Relaxed surfaces of In2TeSe2 (I41md)

Miller indices refer to the conventional cell with roughly a = 7.8 Å, c = 11.6 Å. A slab's termination, or an adsorbate's site, needn't be the most stable one. Unless it was free, the lattice is the bulk crystal's, which may come from another functional.

A (100) slab (12 In, 12 Se and 6 Te atoms), relaxed in r2SCAN:
30
Lattice="7.7942 0 0 0 11.6492 0 0 0 26.0358" pbc="T T F"
In 0 7.963 6.922
Se 3.897 4.773 7.64
Te 3.897 2.393 8.601
Se 1.949 8.375 9.026
Se 5.846 8.375 9.026
Te 0 4.08 9.359
In 2.094 5.838 9.398
In 5.7 5.838 9.398
In 0 8.742 10.769
Se 0 11.356 11.049
In 3.897 3.099 11.288
Se 3.897 5.702 11.33
Se 1.951 2.572 13.018
Se 5.843 2.572 13.018
Te 0 7.118 13.018
Te 3.897 9.872 13.018
In 1.782 11.604 13.018
In 6.012 11.604 13.018
In 3.897 3.099 14.748
Se 3.897 5.702 14.706
Se 0 11.356 14.987
In 0 8.742 15.267
In 2.094 5.838 16.638
In 5.7 5.838 16.638
Te 0 4.08 16.676
Se 1.949 8.375 17.01
Se 5.846 8.375 17.01
Te 3.897 2.393 17.435
Se 3.897 4.773 18.396
In 0 7.963 19.114

A (100) slab (12 In, 12 Se and 6 Te atoms), relaxed in r2SCAN with the first 14 atoms held:
30
Lattice="7.7942 0 0 0 11.6492 0 0 0 26.3556" pbc="T T F"
In 0 8.735 11.067
Se 3.897 5.512 11.232
Se 0 11.336 11.227
In 3.897 2.91 11.391
Se 1.946 2.6 13.178
Se 5.848 2.6 13.178
Te 0 6.99 13.178
Te 3.897 9.902 13.178
In 1.786 11.647 13.178
In 6.008 11.647 13.178
In 3.897 2.91 14.964
Se 3.897 5.512 15.124
Se 0 11.336 15.129
In 0 8.735 15.289
Se 3.648 5.449 7.323
In 2.52 3.336 8.257
Se 6.076 8.417 9.096
In 5.542 6.004 9.212
Te 3.739 1.153 9.256
In 2.09 6.384 9.414
Te 0.154 4.302 9.538
Se 2.166 8.821 9.613
Se 2.166 8.821 16.743
Te 0.154 4.302 16.818
In 2.09 6.384 16.941
Te 3.739 1.153 17.1
In 5.542 6.004 17.143
Se 6.076 8.417 17.26
In 2.52 3.336 18.098
Se 3.648 5.449 19.033

A (101) slab (8 In, 8 Se and 4 Te atoms), relaxed in r2SCAN with the first 7 atoms held:
20
Lattice="7.7942 0 0 -3.8971 7.0081 0 0 0 26.5121" pbc="T T F"
Se 3.897 1.329 11.209
Se -1.951 4.834 11.207
Se 1.951 4.834 11.207
In 0 4.099 12.864
Te 0 1.475 13.648
Se 0 6.173 14.444
Te 3.897 3.896 15.267
Te 0 5.03 7.308
Se 3.897 3.33 7.709
Te 0 2.362 8.055
In 2.303 2.824 9.622
In 5.491 2.824 9.622
In 0 6.027 9.925
In -1.791 5.361 16.243
In 1.791 5.361 16.243
In 0 1.671 16.426
Se 1.954 0.479 17.683
Se 5.84 0.479 17.683
Se 0 3.978 17.658
In 3.897 6.249 19.429

A (110) slab (12 In, 12 Se and 6 Te atoms), relaxed in r2SCAN with the first 16 atoms held:
30
Lattice="8.0188 0 0 -0.4429 8.0065 0 0 0 31.1033" pbc="T T F"
Te 4.634 3.202 11.418
In 6.706 7.09 12.681
Se 0.721 1.217 12.798
Se 0.499 5.22 12.794
In 6.928 3.087 12.911
Te 4.413 7.206 14.174
In 0.645 4.922 15.437
Se 2.613 3.216 15.55
Se 6.622 3.216 15.553
In 4.655 4.922 15.666
Te 0.403 7.206 16.929
In 2.918 3.087 18.193
Se 4.73 1.217 18.306
Se 4.509 5.22 18.309
In 2.697 7.09 18.422
Te 0.625 3.202 19.685
Se 5.161 2.092 7.194
In 2.725 1.885 7.616
Te 0.5 3.149 8.471
Se 2.368 7.713 9.196
In 5.07 1.118 9.652
Se 6.361 7.211 10.029
In 0.762 0.964 10.181
In 4.771 0.964 20.923
Se 2.351 7.211 21.075
In 1.061 1.118 21.451
Se 6.378 7.713 21.908
Te 4.509 3.149 22.632
In 6.735 1.885 23.488
Se 1.151 2.092 23.909

A (211) slab (16 In, 16 Se and 8 Te atoms), relaxed in r2SCAN with the first 17 atoms held:
40
Lattice="8.0188 0 0 -3.3451 13.214 0 0 0 28.5842" pbc="T T F"
Se -0.954 6.078 11.393
Se 3.056 6.077 11.396
Se -2.624 12.683 11.392
Te 1.289 10.303 11.818
In 7.149 1.36 12.388
Se 0.942 3.106 13.065
In -0.648 5.094 13.849
In -2.478 11.852 13.918
In 1.531 11.756 14.127
Te 5.299 9.154 14.322
Se 2.834 0.141 14.733
Se 6.844 0.14 14.735
Se 1.164 6.746 14.732
Te 5.077 4.366 15.157
In -0.427 8.636 15.727
Se 1.385 10.383 16.404
In -0.205 12.371 17.188
In 3.728 2.426 7.677
Se 4.958 5.173 8.038
Te 0.91 2.867 8.585
Se 4.467 9.544 8.715
In 3.903 7.157 9.203
In 5.141 4.5 10.592
In 1.067 4.432 10.727
In 3.739 10.779 10.801
Te 4.738 1.846 11.161
In 1.268 6.013 17.36
In 5.221 5.811 17.561
Te 1.174 3.11 17.711
Se 4.912 0.773 18.131
Se -0.814 7.491 18.051
Se 3.232 7.274 18.26
Te -2.257 11.875 18.991
In 3.633 2.988 19.073
Se 5.699 4.287 19.584
In 0.489 1.414 20.096
In 4.544 0.138 20.677
Te -0.333 11.001 20.757
Se 2.716 2.008 21.367
Se 6.754 0.727 21.824
